Relaxed crystal structures

La4InTe3 (I4/mmm), relaxed in r2SCAN+rVV10:
{"group": "I4/mmm", "cell": {"a": 6.484, "c": 13.006}, "sites": [["La", "4c", 0, 0.5, 0], ["La", "4e", 0, 0, 0.2486], ["In", "2a", 0, 0, 0], ["Te", "2b", 0, 0, 0.5], ["Te", "4d", 0, 0.5, 0.25]]}

Na2Sc3Te6 (C2/m), no spin, relaxed in r2SCAN+rVV10:
{"group": "C2/m", "cell": {"a": 7.071, "b": 12.281, "c": 7.989, "beta": 107.32}, "sites": [["Sc", "2a", 0, 0, 0], ["Sc", "4g", 0, 0.3317, 0], ["Na", "4h", 0, 0.1659, 0.5], ["Te", "4i", 0.2622, 0, 0.7761], ["Te", "8j", 0.2443, 0.1647, 0.2257]]}

In3Te2 (P4/nmm), relaxed in r2SCAN+rVV10:
{"group": "P4/nmm", "origin": 2, "cell": {"a": 4.489, "c": 14.492}, "sites": [["In", "2a", 0.75, 0.25, 0], ["Te", "2c", 0.25, 0.25, 0.1917], ["In", "2c", 0.25, 0.25, 0.3969], ["Te", "2c", 0.25, 0.25, 0.6061], ["In", "2c", 0.25, 0.25, 0.8178]]}

SnSb2Te4 (R-3m), no spin, relaxed in r2SCAN+rVV10:
{"group": "R-3m", "cell": {"a": 4.337, "c": 41.917}, "sites": [["Sn", "3a", 0, 0, 0], ["Sb", "6c", 0, 0, 0.4254], ["Te", "6c", 0, 0, 0.1317], ["Te", "6c", 0, 0, 0.2884]]}
